Relaxed structures: I4/mmm SrGa4(112) on P4/mbm Mo3B2(100)

1 cell of SrGa4(112) on 2 of Mo3B2(100), with [11-1] along [010]; the film is strained by +0.9% and −2.5% in the plane and +0.8% along its normal. The learned potential PET-MAD placed the film on the substrate, for up to three pairs of terminations. DFT then relaxed up to 6 Å on each side of the interface, with the rest of the substrate held and the rest of the film rigid, and the same atoms of each slab alone.

The interface (16 B, 20 Ga, 24 Mo and 5 Sr atoms), relaxed in r2SCAN+rVV10:
65
Lattice="0 6.0104 0 -6.2842 0 0 0 0 38.4" pbc="T T F"
Mo -4.713 0.924 7.242
Mo -1.57 0.924 7.242
B -3.142 5.398 7.589
B 0 5.398 7.589
Mo -6.282 3.009 7.998
Mo -3.139 3.009 7.998
B -3.142 0.691 8.819
B 0.001 0.691 8.819
Mo -4.713 4.936 9.174
Mo -1.571 4.936 9.174
Mo -4.714 1.992 9.997
Mo -1.572 1.992 9.997
B -3.143 3.67 10.403
B -0.001 3.67 10.403
Mo -3.142 6.007 11.112
Mo 0 6.007 11.112
B -3.142 2.329 11.739
B 0 2.329 11.739
Mo -4.713 4.043 12.123
Mo -1.571 4.043 12.123
Mo -4.713 1.048 13.004
Mo -1.571 1.054 13.021
B -6.279 5.326 13.434
B -3.148 5.326 13.434
Mo -6.276 3.004 14.072
Mo -3.151 3.004 14.072
B -3.14 0.656 14.762
B -0.003 0.656 14.762
Mo -1.571 4.981 15.119
Mo -4.713 5.014 15.182
Mo -4.714 1.941 15.967
Mo -1.572 1.904 16.002
B -6.257 3.674 16.369
B -3.17 3.674 16.369
Mo -6.268 0.029 17.204
Mo -3.16 0.029 17.204
B -3.132 2.33 17.608
B -0.011 2.33 17.608
Mo -1.572 4.031 17.891
Mo -4.714 3.867 18.071
Ga -4.714 1.237 19.005
Ga -3.026 5.093 19.871
Ga -0.118 5.095 19.87
Sr -1.573 1.889 20.064
Ga -4.716 3.16 20.709
Ga -1.57 5.411 22.027
Sr -4.715 0.421 22.606
Ga -3.109 3.447 22.698
Ga -0.035 3.445 22.703
Ga -1.577 1.477 23.34
Ga -4.707 3.864 24.755
Ga -3.111 1.929 25.374
Ga -0.033 1.934 25.366
Sr -1.575 4.936 25.37
Ga -4.726 0 25.987
Ga -1.57 2.251 27.502
Sr -4.718 3.383 27.991
Ga -6.177 0.377 28.163
Ga -3.254 0.38 28.159
Ga -1.578 4.489 28.589
Ga -4.715 0.838 30.456
Sr -1.574 2.017 30.848
Ga -2.926 5.01 30.831
Ga -0.221 5.01 30.826
Ga -4.716 3.276 31.232

The strained slab of I4/mmm SrGa4(112) alone (20 Ga and 5 Sr atoms), relaxed in r2SCAN+rVV10:
25
Lattice="0 6.0104 0 -6.2842 0 0 0 0 25.6" pbc="T T F"
Ga -4.717 0.507 6.919
Sr -1.575 1.754 7.306
Ga -2.933 4.762 7.311
Ga -0.217 4.762 7.313
Ga -4.718 2.905 7.681
Ga -1.577 5.311 9.555
Ga -6.196 3.394 9.973
Ga -3.244 3.394 9.971
Sr -4.72 0.407 10.173
Ga -1.581 1.52 10.648
Ga -4.716 3.795 12.182
Ga -3.12 1.86 12.802
Ga -0.043 1.865 12.794
Sr -1.584 4.867 12.798
Ga -4.735 5.941 13.415
Ga -1.58 2.182 14.93
Sr -4.727 3.314 15.419
Ga -6.186 0.308 15.591
Ga -3.264 0.311 15.587
Ga -1.587 4.42 16.017
Ga -4.724 0.769 17.884
Sr -1.583 1.948 18.276
Ga -2.935 4.941 18.259
Ga -0.23 4.941 18.254
Ga -4.725 3.207 18.66

The interface (16 B, 20 Ga, 24 Mo and 5 Sr atoms), relaxed in r2SCAN+rVV10:
65
Lattice="0 6.0104 0 -6.2842 0 0 0 0 38.4" pbc="T T F"
B -6.282 2.411 7.06
B -3.14 2.411 7.06
Mo -4.715 3.976 7.367
Mo -1.573 3.976 7.367
Mo -4.713 1.036 8.061
Mo -1.571 1.036 8.061
B -6.283 5.343 8.475
B -3.141 5.343 8.475
Mo -3.144 3.031 9.214
Mo -0.002 3.031 9.214
B -3.142 0.703 9.775
B 0 0.703 9.775
Mo -4.712 5.011 10.248
Mo -1.569 5.011 10.248
Mo -4.713 1.947 11.156
Mo -1.571 1.947 11.156
B -3.142 3.688 11.504
B 0 3.688 11.504
Mo -3.142 0 12.179
Mo 0 0 12.179
B -3.142 2.328 12.859
B 0 2.329 12.862
Mo -4.721 4.024 13.222
Mo -1.563 4.024 13.222
Mo -4.721 1.038 14.143
Mo -1.563 1.038 14.143
B -3.142 5.334 14.477
B 0 5.342 14.492
Mo -3.142 2.993 15.198
Mo 0 3.005 15.22
B -3.142 0.693 15.858
B 0 0.695 15.924
Mo -4.715 4.98 16.196
Mo -1.569 4.98 16.196
Mo -4.703 1.921 17.143
Mo -1.582 1.921 17.143
B -3.142 3.743 17.364
B 0 3.764 17.392
Mo -3.142 5.965 18.087
Mo 0 5.836 18.265
Ga 0 2.819 19.333
Ga -4.572 0.927 20.032
Ga -1.714 0.929 20.031
Sr -3.144 3.777 20.235
Ga -0.003 4.936 20.82
Ga -3.141 1.232 22.207
Sr -0.002 2.245 22.773
Ga -4.703 5.271 22.852
Ga -1.586 5.268 22.857
Ga -3.149 3.317 23.509
Ga -6.279 5.688 24.924
Sr -3.147 0.75 25.54
Ga -4.683 3.754 25.544
Ga -1.606 3.759 25.536
Ga -0.014 1.824 26.157
Ga -3.143 4.076 27.672
Sr -0.006 5.207 28.162
Ga -4.827 2.204 28.329
Ga -1.465 2.202 28.333
Ga -3.15 0.303 28.759
Ga -0.003 2.662 30.626
Ga -4.498 0.824 31.001
Ga -1.793 0.824 30.996
Sr -3.146 3.842 31.018
Ga -0.004 5.1 31.402

The interface (16 B, 20 Ga, 24 Mo and 5 Sr atoms), relaxed in r2SCAN+rVV10:
65
Lattice="0 6.0104 0 -6.2842 0 0 0 0 38.4" pbc="T T F"
Mo -3.146 0.13 7.153
Mo -0.004 0.13 7.153
B -3.146 2.267 7.846
B -0.004 2.267 7.846
Mo -4.711 4.006 8.173
Mo -1.569 4.006 8.173
Mo -4.714 0.981 9.003
Mo -1.572 0.981 9.003
B -3.144 5.27 9.346
B -0.001 5.27 9.346
Mo -3.144 2.999 10.074
Mo -0.002 2.999 10.074
B -3.142 0.673 10.768
B 0 0.673 10.768
Mo -4.714 4.98 11.109
Mo -1.571 4.98 11.109
Mo -4.713 1.969 12.037
Mo -1.571 1.969 12.037
B -3.142 3.682 12.393
B 0 3.682 12.393
Mo -3.142 0 13.07
Mo 0 0 13.07
B -3.142 2.334 13.759
B 0 2.329 13.753
Mo -4.706 4.061 14.104
Mo -1.578 4.061 14.104
Mo -4.704 1.034 15.02
Mo -1.58 1.034 15.02
B 0 5.338 15.434
B -3.142 5.351 15.444
Mo -3.142 3.02 16.09
Mo 0 3.014 16.05
B 0 0.676 16.725
B -3.142 0.691 16.799
Mo -4.701 5.016 17.154
Mo -1.583 5.016 17.155
Mo -4.773 1.984 17.916
Mo -1.51 1.984 17.916
B 0 3.645 18.191
B -3.142 3.609 18.292
Ga -6.283 5.921 19.148
Ga -4.649 3.873 19.876
Ga -1.634 3.874 19.875
Sr -3.142 0.616 20.259
Ga -0.001 1.958 20.51
Ga -3.141 3.951 22.097
Sr 0 5.016 22.649
Ga -4.775 2.023 22.769
Ga -1.509 2.021 22.775
Ga -3.146 0.086 23.389
Ga -6.277 2.468 24.847
Ga -4.681 0.533 25.466
Ga -1.603 0.538 25.458
Sr -3.145 3.541 25.462
Ga -0.012 4.614 26.079
Ga -3.14 0.855 27.594
Sr -0.003 1.987 28.084
Ga -4.824 4.994 28.252
Ga -1.463 4.992 28.256
Ga -3.148 3.093 28.681
Ga 0 5.452 30.548
Sr -3.144 0.621 30.94
Ga -4.496 3.614 30.923
Ga -1.79 3.614 30.918
Ga -0.002 1.88 31.324
